Relaxed point defects in TiNiSi (P-62m)

Each is one defect in a periodic cell, named by the atoms that it adds and removes. Nearby atoms may have rearranged, and its site needn't be the most stable one. Unless it was free, the lattice is the bulk crystal's, which may come from another functional.

One Ti vacancy (Ni18Si18Ti17), relaxed in r2SCAN:
53
Lattice="6.0551 0 -7.3385 -3.0275 5.2439 -7.3385 3.0275 5.2439 7.3385" pbc="T T T"
Si 3.034 5.244 -12.843
Ni 2.277 3.94 -11.02
Ni 4.498 5.244 -10.973
Ni 2.277 6.548 -11.02
Ti 4.352 3.006 -9.222
Ti 0.436 5.244 -9.196
Si 3.031 5.244 -9.191
Ti 4.352 7.481 -9.222
Ni 2.309 3.945 -7.391
Ni -1.569 5.244 -7.381
Ni 2.309 6.543 -7.391
Ni 5.314 1.301 -7.336
Si 3.058 1.747 -7.339
Si 6.049 3.494 -7.325
Si 0.01 3.594 -7.262
Ni 4.497 5.244 -7.309
Si 0.01 6.894 -7.262
Si 6.049 6.994 -7.325
Si 3.058 8.74 -7.339
Ni 5.314 9.187 -7.336
Ti 1.31 2.278 -5.511
Ti 4.27 3.119 -5.504
Si 2.683 5.244 -5.503
Ti 6.547 5.244 -5.503
Ti 4.27 7.369 -5.504
Ti 1.31 8.21 -5.511
Si 3.039 1.755 -3.673
Si 6.037 3.501 -3.675
Si 0.036 3.598 -3.746
Ni 4.489 5.244 -3.699
Si 0.036 6.889 -3.746
Si 6.037 6.986 -3.675
Si 3.039 8.732 -3.673
Ni 2.313 3.948 -3.613
Ni 2.313 6.54 -3.613
Ti 1.295 2.253 -1.837
Ti 4.314 2.977 -1.782
Ti 0.46 5.244 -1.796
Si 3.06 5.244 -1.811
Ti 6.501 5.244 -1.847
Ti 4.314 7.51 -1.782
Ti 1.295 8.235 -1.837
Ni 2.29 3.931 -0.009
Ni 4.539 5.244 0.008
Ni 2.29 6.557 -0.009
Ti 1.29 2.224 1.846
Si 3.055 5.244 1.832
Ti 6.517 5.244 1.84
Ti 1.29 8.264 1.846
Ni 2.289 3.934 3.678
Ni 4.53 5.244 3.661
Ni 2.289 6.554 3.678
Si 3.024 5.244 5.494

One Ni vacancy (Ni17Si18Ti18), relaxed in r2SCAN:
53
Lattice="6.0551 0 -7.3385 -3.0275 5.2439 -7.3385 3.0275 5.2439 7.3385" pbc="T T T"
Si 3.115 5.244 -12.9
Ni 2.291 3.951 -11.024
Ni 4.53 5.244 -11.032
Ni 2.291 6.537 -11.024
Ti 4.32 3.024 -9.181
Si 2.993 5.244 -9.183
Ti 4.32 7.464 -9.181
Ti 0.391 5.244 -9.112
Ni 5.321 1.281 -7.342
Si 3.046 1.751 -7.341
Ni 2.28 3.94 -7.346
Ni 4.527 5.244 -7.348
Ni 2.28 6.548 -7.346
Si 3.046 8.737 -7.341
Ni 5.321 9.207 -7.342
Ti 0.384 5.244 -5.575
Ti 1.31 2.224 -5.5
Ti 4.32 3.027 -5.506
Si 2.989 5.244 -5.516
Ti 6.509 5.244 -5.511
Ti 4.32 7.461 -5.506
Ti 1.31 8.264 -5.5
Si 3.053 1.737 -3.673
Si 0.008 3.504 -3.682
Si 6.057 3.505 -3.661
Ni 2.288 3.948 -3.678
Ni 4.527 5.244 -3.67
Ni 2.288 6.539 -3.678
Si 0.008 6.983 -3.682
Si 6.057 6.983 -3.661
Si 3.053 8.751 -3.673
Ti 1.303 2.269 -1.866
Ti 1.303 8.218 -1.866
Ti 4.331 3.021 -1.836
Ti 0.448 5.244 -1.835
Si 3.026 5.244 -1.836
Ti 6.567 5.244 -1.822
Ti 4.331 7.467 -1.836
Si 3.021 1.771 -0.001
Si 0.004 3.479 -0.004
Ni 2.279 3.96 0.001
Ni 4.546 5.244 0.004
Ni 2.279 6.528 0.001
Si 0.004 7.009 -0.004
Si 3.021 8.717 -0.001
Si 3.035 5.244 1.843
Ti 6.567 5.244 1.822
Ti 1.296 2.272 1.858
Ti 1.296 8.216 1.858
Ni 2.286 3.956 3.685
Ni 4.542 5.244 3.684
Ni 2.286 6.531 3.685
Si 3.121 5.244 5.555

One Si vacancy (Ni18Si17Ti18), relaxed in r2SCAN:
53
Lattice="6.0551 0 -7.3385 -3.0275 5.2439 -7.3385 3.0275 5.2439 7.3385" pbc="T T T"
Ni 2.289 3.965 -10.949
Ni 4.504 5.244 -10.949
Ni 2.289 6.523 -10.949
Ti 4.32 3.005 -9.147
Ti 0.442 5.244 -9.147
Si 3.028 5.244 -9.147
Ti 4.32 7.483 -9.147
Ni 5.317 1.279 -7.408
Ni -1.551 5.244 -7.408
Ni 5.317 9.209 -7.408
Ni 2.273 3.937 -7.328
Ni 4.536 5.244 -7.328
Ni 2.273 6.55 -7.328
Ti 1.283 2.222 -5.498
Ti 4.311 3.021 -5.511
Ti 0.461 5.244 -5.511
Si 3.028 5.244 -5.5
Ti 6.516 5.244 -5.498
Ti 4.311 7.467 -5.511
Ti 1.283 8.265 -5.498
Si 3.047 1.717 -3.694
Si -0.037 3.497 -3.694
Si 6.072 3.463 -3.694
Ni 2.277 3.945 -3.663
Ni 4.528 5.244 -3.663
Ni 2.277 6.543 -3.663
Si -0.037 6.99 -3.694
Si 6.072 7.024 -3.694
Si 3.047 8.771 -3.694
Ti 1.297 2.247 -1.872
Ti 6.488 5.244 -1.872
Ti 1.297 8.241 -1.872
Ti 4.32 3.005 -1.827
Ti 0.443 5.244 -1.827
Si 3.028 5.244 -1.821
Ti 4.32 7.482 -1.827
Si 2.993 1.759 0.022
Si 0.027 3.471 0.022
Si 6.063 3.532 0.022
Ni 2.278 3.946 0.011
Ni 4.526 5.244 0.011
Ni 2.278 6.541 0.011
Si 0.027 7.017 0.022
Si 6.063 6.956 0.022
Si 2.993 8.729 0.022
Ti 1.061 1.838 1.829
Si 3.028 5.244 1.826
Ti 6.961 5.244 1.829
Ti 1.061 8.65 1.829
Ni 2.274 3.939 3.632
Ni 4.534 5.244 3.632
Ni 2.274 6.548 3.632
Si 3.028 5.244 5.454
